Relaxed structures: Pna21 MgGeN2(010) on Pnma NdRhO3(100)

3 cells of MgGeN2(010) on 2 of NdRhO3(100), with [100] along [001]; the film is strained by +0.3% and −2.7% in the plane and +1.3% along its normal. The learned potential PET-MAD placed the film on the substrate, for up to three pairs of terminations. DFT then relaxed up to 6 Å on each side of the interface, with the rest of the substrate held and the rest of the film rigid, and the same atoms of each slab alone.

The interface (36 Ge, 36 Mg, 72 N, 32 Nd, 96 O and 32 Rh atoms), relaxed in r2SCAN+rVV10:
304
Lattice="5.3421 0 0 0 15.5375 0 0 0 56" pbc="T T F"
O 4.452 0.139 6.789
O 4.451 3.74 6.792
O 4.452 7.907 6.789
O 4.451 11.509 6.792
Nd 0.065 5.823 7.371
Nd 0.065 13.592 7.371
O 2.324 1.937 7.612
O 2.324 9.705 7.612
Rh 2.846 0.076 7.907
Rh 2.843 3.796 7.907
O 3.183 5.822 7.944
Rh 2.846 7.845 7.907
Rh 2.843 11.565 7.907
O 3.183 13.59 7.944
Nd 5.3 1.939 8.049
Nd 5.3 9.708 8.049
O 1.024 4.241 8.981
O 1.027 7.4 8.983
O 1.024 12.009 8.981
O 1.027 15.169 8.983
O 3.646 0.324 9.72
O 3.644 3.563 9.723
O 3.646 8.093 9.72
O 3.644 11.332 9.723
Nd 2.526 5.825 10.331
Nd 2.526 13.594 10.331
O 0.54 1.94 10.45
O 0.54 9.709 10.45
Rh 0.02 0.004 10.747
Rh 0.021 3.874 10.749
Rh 0.02 7.773 10.747
Rh 0.021 11.643 10.749
O 4.812 5.824 10.94
O 4.812 13.593 10.94
Nd 2.769 1.942 11.224
Nd 2.769 9.711 11.224
O 1.685 4.293 11.953
O 1.685 7.36 11.953
O 1.685 12.062 11.953
O 1.685 15.129 11.953
O 4.356 0.408 12.581
O 4.356 3.476 12.581
O 4.356 8.177 12.581
O 4.356 11.245 12.581
Nd 0.135 5.827 13.276
Nd 0.135 13.595 13.276
O 2.085 1.942 13.528
O 2.085 9.711 13.528
Rh 2.671 0 13.722
Rh 2.671 3.884 13.722
Rh 2.671 7.769 13.722
Rh 2.671 11.653 13.722
O 3.257 5.827 13.917
O 3.257 13.595 13.917
Nd 5.208 1.942 14.168
Nd 5.208 9.711 14.168
O 0.986 4.293 14.864
O 0.986 7.36 14.864
O 0.986 12.062 14.864
O 0.986 15.129 14.864
O 3.657 0.408 15.492
O 3.657 3.476 15.492
O 3.657 8.177 15.492
O 3.657 11.245 15.492
Nd 2.537 5.827 16.188
Nd 2.537 13.595 16.188
O 0.586 1.942 16.44
O 0.586 9.711 16.44
Rh 0 0 16.634
Rh 0 3.884 16.634
Rh 0 7.769 16.634
Rh 0 11.653 16.634
O 4.756 5.827 16.828
O 4.756 13.595 16.828
Nd 2.806 1.942 17.08
Nd 2.806 9.711 17.08
O 1.685 4.293 17.776
O 1.685 7.36 17.776
O 1.685 12.062 17.776
O 1.685 15.129 17.776
O 4.356 0.408 18.404
O 4.356 3.476 18.404
O 4.356 8.177 18.404
O 4.356 11.245 18.404
Nd 0.135 5.827 19.099
Nd 0.135 13.595 19.099
O 2.085 1.942 19.351
O 2.085 9.711 19.351
Rh 2.671 0 19.545
Rh 2.671 3.884 19.545
Rh 2.671 7.769 19.545
Rh 2.671 11.653 19.545
O 3.257 5.827 19.739
O 3.257 13.595 19.739
Nd 5.208 1.942 19.991
Nd 5.208 9.711 19.991
O 0.986 4.293 20.687
O 0.986 7.36 20.687
O 0.986 12.062 20.687
O 0.986 15.129 20.687
O 3.657 0.408 21.315
O 3.657 3.476 21.315
O 3.657 8.177 21.315
O 3.657 11.245 21.315
Nd 2.537 5.827 22.011
Nd 2.537 13.595 22.011
O 0.586 1.942 22.262
O 0.586 9.711 22.262
Rh 0 0 22.457
Rh 0 3.884 22.457
Rh 0 7.769 22.457
Rh 0 11.653 22.457
O 4.756 5.827 22.651
O 4.756 13.595 22.651
Nd 2.806 1.942 22.903
Nd 2.806 9.711 22.903
O 1.685 4.293 23.599
O 1.685 7.36 23.599
O 1.685 12.062 23.599
O 1.685 15.129 23.599
O 4.362 0.442 24.193
O 4.353 3.504 24.247
O 4.337 8.101 24.241
O 4.371 11.191 24.156
Nd 0.12 5.803 24.983
Nd 0.114 13.64 24.951
O 2.106 1.966 25.244
O 2.097 9.678 25.162
Rh 2.673 0.016 25.304
Rh 2.688 11.62 25.254
O 3.198 13.586 25.282
Rh 2.653 7.736 25.446
Rh 2.677 3.913 25.46
O 3.252 5.83 25.818
Nd 5.189 9.671 25.751
Nd 5.182 1.94 25.863
O 1.066 12.007 26.302
O 1.033 15.271 26.485
O 0.984 4.244 26.57
O 0.974 7.326 26.614
O 3.699 11.257 27.004
O 3.731 0.281 27.058
O 3.717 3.412 27.175
O 3.648 8.248 27.21
Nd 2.55 13.59 27.553
O 4.901 13.498 27.845
O 0.544 9.8 27.96
Nd 2.453 5.938 28.117
O 0.297 1.839 28.238
Rh 5.339 11.67 28.271
Nd 2.563 1.662 28.454
Rh 0.055 3.823 28.471
Rh 0.034 8.012 28.471
Rh 5.318 15.245 28.496
Nd 2.731 10 28.639
O 5.071 5.953 28.926
O 1.663 12.164 29.148
O 1.883 3.896 29.193
O 1.775 7.909 29.346
O 1.763 14.978 29.311
N 4.617 8.902 30.266
N 4.537 14.285 30.345
N 4.833 3.732 30.428
Mg 2.583 13.388 30.526
Ge 4.831 10.808 30.553
Ge 4.779 5.546 30.711
Ge 4.55 0.469 30.828
Mg 2.83 3.499 30.813
N 2.996 1.399 30.914
N 3.025 5.97 30.886
Mg 2.89 7.972 30.873
N 3.142 11.355 30.925
N 0.329 6.258 32.15
N 0.39 11.334 32.096
N 0.283 1.015 32.187
Mg 0.187 8.354 32.188
Mg 0.118 13.457 32.153
Ge 2.05 0.512 32.281
Mg 0.161 3.057 32.274
Ge 2.149 10.801 32.325
Ge 2.055 5.653 32.416
N 2.097 14.182 32.392
N 2.133 8.948 32.483
N 2.016 3.828 32.602
N 2.734 1.19 33.871
N 2.771 6.409 33.919
Mg 4.714 10.907 33.934
N 2.751 11.572 33.889
Mg 4.674 0.487 33.995
Ge 2.82 3.044 34.038
Mg 4.695 5.705 33.966
Ge 2.845 8.261 34.03
Ge 2.811 13.433 33.95
N 4.59 3.601 34.097
N 4.623 8.794 34.084
N 4.606 13.931 34.059
N 1.93 8.789 35.549
N 1.929 13.965 35.51
Ge 0.158 3.069 35.646
N 1.927 3.594 35.565
Ge 0.158 8.248 35.646
Ge 0.158 13.428 35.646
Mg 2.003 0.515 35.66
Mg 2.003 5.694 35.66
Mg 2.003 10.873 35.66
N 0.062 1.215 35.771
N 0.062 6.394 35.771
N 0.062 11.573 35.771
N 4.797 3.799 37.193
N 4.797 8.979 37.193
N 4.797 14.158 37.193
Ge 4.724 0.475 37.322
Mg 2.868 3.098 37.315
Ge 4.724 5.655 37.322
Mg 2.868 8.278 37.315
Ge 4.724 10.834 37.322
Mg 2.868 13.457 37.315
N 2.955 1.001 37.449
N 2.955 6.18 37.449
N 2.955 11.359 37.449
N 0.284 1.001 38.861
N 0.284 6.18 38.861
N 0.284 11.36 38.861
Ge 2.053 0.475 38.988
Mg 0.198 3.099 38.994
Ge 2.053 5.654 38.988
Mg 0.198 8.278 38.994
Ge 2.053 10.833 38.988
Mg 0.198 13.457 38.994
N 2.126 3.799 39.114
N 2.126 8.978 39.114
N 2.126 14.157 39.114
N 2.733 1.215 40.538
N 2.733 6.394 40.538
N 2.733 11.573 40.538
Mg 4.673 0.515 40.649
Mg 4.673 5.694 40.649
Mg 4.673 10.873 40.649
Ge 2.83 3.069 40.662
Ge 2.83 8.249 40.662
Ge 2.83 13.428 40.662
N 4.605 3.599 40.781
N 4.605 8.779 40.781
N 4.605 13.958 40.781
N 1.933 3.6 42.205
N 1.933 8.779 42.205
N 1.933 13.958 42.205
Mg 2.003 0.515 42.339
Ge 0.158 3.069 42.325
Mg 2.003 5.694 42.339
Ge 0.158 8.248 42.325
Mg 2.003 10.873 42.339
Ge 0.158 13.428 42.325
N 0.062 1.215 42.45
N 0.062 6.394 42.45
N 0.062 11.573 42.45
N 4.797 3.799 43.872
N 4.797 8.979 43.872
N 4.797 14.158 43.872
Ge 4.724 0.475 44
Mg 2.868 3.098 43.993
Ge 4.724 5.655 44
Mg 2.868 8.278 43.993
Ge 4.724 10.834 44
Mg 2.868 13.457 43.993
N 2.955 1.001 44.128
N 2.955 6.18 44.128
N 2.955 11.359 44.128
N 0.28 1.001 45.543
N 0.28 6.18 45.543
N 0.28 11.359 45.543
Mg 0.21 3.099 45.638
Mg 0.21 8.278 45.638
Mg 0.21 13.457 45.638
Ge 2.054 0.471 45.664
Ge 2.054 5.65 45.664
Ge 2.054 10.829 45.664
N 2.145 3.793 45.789
N 2.145 8.972 45.789
N 2.145 14.151 45.789
N 2.748 1.204 47.219
N 2.748 6.383 47.219
N 2.748 11.562 47.219
Ge 2.847 3.056 47.338
Ge 2.847 8.235 47.338
Ge 2.847 13.414 47.338
Mg 4.671 0.492 47.362
Mg 4.671 5.671 47.362
Mg 4.671 10.85 47.362
N 4.605 3.613 47.454
N 4.605 8.792 47.454
N 4.605 13.971 47.454
Ge 0.325 2.84 48.723
Ge 0.325 8.019 48.723
Ge 0.325 13.199 48.723
N 1.947 3.615 48.859
N 1.947 8.794 48.859
N 1.947 13.973 48.859
Mg 1.944 0.451 48.995
Mg 1.944 5.63 48.995
Mg 1.944 10.809 48.995
N 0.071 1.176 49.144
N 0.071 6.355 49.144
N 0.071 11.534 49.144

The strained slab of Pna21 MgGeN2(010) alone (36 Ge, 36 Mg and 72 N atoms), relaxed in r2SCAN+rVV10:
144
Lattice="5.3421 0 0 0 15.5375 0 0 0 32" pbc="T T F"
N 4.795 3.753 6.667
N 4.794 8.932 6.667
N 4.794 14.111 6.667
Mg 2.918 3.034 6.816
Mg 2.918 8.213 6.816
Mg 2.918 13.392 6.816
N 2.925 1.02 6.966
N 2.925 6.199 6.967
N 2.925 11.379 6.967
Ge 4.554 0.245 7.078
Ge 4.554 5.424 7.078
Ge 4.554 10.603 7.078
N 0.268 1.011 8.364
Mg 0.197 3.07 8.445
N 0.268 6.19 8.364
Mg 0.197 8.25 8.445
N 0.268 11.369 8.364
Mg 0.197 13.429 8.445
Ge 2.027 0.452 8.483
Ge 2.027 5.631 8.483
Ge 2.027 10.81 8.483
N 2.12 3.776 8.602
N 2.12 8.955 8.602
N 2.12 14.134 8.602
N 2.725 1.187 10.039
N 2.725 6.366 10.039
N 2.725 11.545 10.039
Mg 4.661 0.494 10.173
Ge 2.824 3.045 10.152
Mg 4.661 5.673 10.173
Ge 2.824 8.225 10.152
Mg 4.661 10.852 10.173
Ge 2.824 13.404 10.152
N 4.601 3.578 10.275
N 4.601 8.758 10.275
N 4.601 13.937 10.275
N 1.927 3.583 11.697
N 1.927 8.762 11.697
N 1.927 13.941 11.697
Mg 1.998 0.498 11.836
Ge 0.154 3.052 11.822
Mg 1.998 5.677 11.836
Ge 0.154 8.231 11.822
Mg 1.998 10.856 11.836
Ge 0.154 13.41 11.822
N 0.057 1.198 11.947
N 0.057 6.377 11.947
N 0.057 11.556 11.947
N 4.793 3.782 13.369
N 4.793 8.961 13.369
N 4.793 14.14 13.369
Ge 4.719 0.458 13.498
Mg 2.864 3.081 13.491
Ge 4.719 5.637 13.498
Mg 2.864 8.26 13.491
Ge 4.719 10.817 13.498
Mg 2.864 13.439 13.491
N 2.951 0.984 13.625
N 2.951 6.163 13.625
N 2.951 11.342 13.625
N 0.28 0.984 15.037
N 0.28 6.163 15.037
N 0.28 11.342 15.037
Ge 2.048 0.457 15.164
Mg 0.194 3.082 15.17
Ge 2.048 5.636 15.164
Mg 0.194 8.261 15.17
Ge 2.048 10.816 15.164
Mg 0.194 13.44 15.17
N 2.122 3.782 15.29
N 2.122 8.961 15.29
N 2.122 14.14 15.29
N 2.729 1.197 16.715
N 2.729 6.377 16.715
N 2.729 11.556 16.715
Mg 4.669 0.497 16.825
Ge 2.826 3.052 16.838
Mg 4.669 5.676 16.825
Ge 2.826 8.231 16.838
Mg 4.669 10.856 16.825
Ge 2.826 13.411 16.838
N 4.6 3.582 16.957
N 4.6 8.761 16.957
N 4.6 13.941 16.957
N 1.929 3.583 18.381
N 1.929 8.762 18.381
N 1.929 13.941 18.381
Mg 1.998 0.498 18.515
Ge 0.154 3.052 18.501
Mg 1.998 5.677 18.515
Ge 0.154 8.231 18.501
Mg 1.998 10.856 18.515
Ge 0.154 13.41 18.501
N 0.057 1.198 18.626
N 0.057 6.377 18.626
N 0.057 11.556 18.626
N 4.793 3.782 20.048
N 4.793 8.961 20.048
N 4.793 14.14 20.048
Ge 4.719 0.458 20.177
Mg 2.864 3.081 20.169
Ge 4.719 5.637 20.177
Mg 2.864 8.26 20.169
Ge 4.719 10.817 20.177
Mg 2.864 13.439 20.169
N 2.951 0.984 20.304
N 2.951 6.163 20.304
N 2.951 11.342 20.304
N 0.275 0.984 21.719
N 0.275 6.163 21.719
N 0.275 11.342 21.719
Ge 2.049 0.453 21.841
Mg 0.205 3.082 21.815
Ge 2.049 5.633 21.841
Mg 0.205 8.261 21.815
Ge 2.049 10.812 21.841
Mg 0.205 13.44 21.815
N 2.14 3.776 21.966
N 2.14 8.955 21.966
N 2.14 14.134 21.966
N 2.743 1.186 23.395
N 2.743 6.366 23.395
N 2.743 11.545 23.395
Mg 4.667 0.474 23.539
Ge 2.842 3.039 23.515
Mg 4.667 5.654 23.539
Ge 2.842 8.218 23.515
Mg 4.667 10.833 23.539
Ge 2.842 13.397 23.515
N 4.601 3.595 23.63
N 4.601 8.775 23.63
N 4.601 13.954 23.63
Ge 0.321 2.823 24.899
Ge 0.321 8.002 24.899
Ge 0.321 13.181 24.899
N 1.943 3.597 25.035
N 1.943 8.777 25.035
N 1.943 13.956 25.035
Mg 1.94 0.433 25.172
Mg 1.94 5.613 25.172
Mg 1.94 10.792 25.172
N 0.067 1.158 25.32
N 0.067 6.338 25.32
N 0.067 11.517 25.32
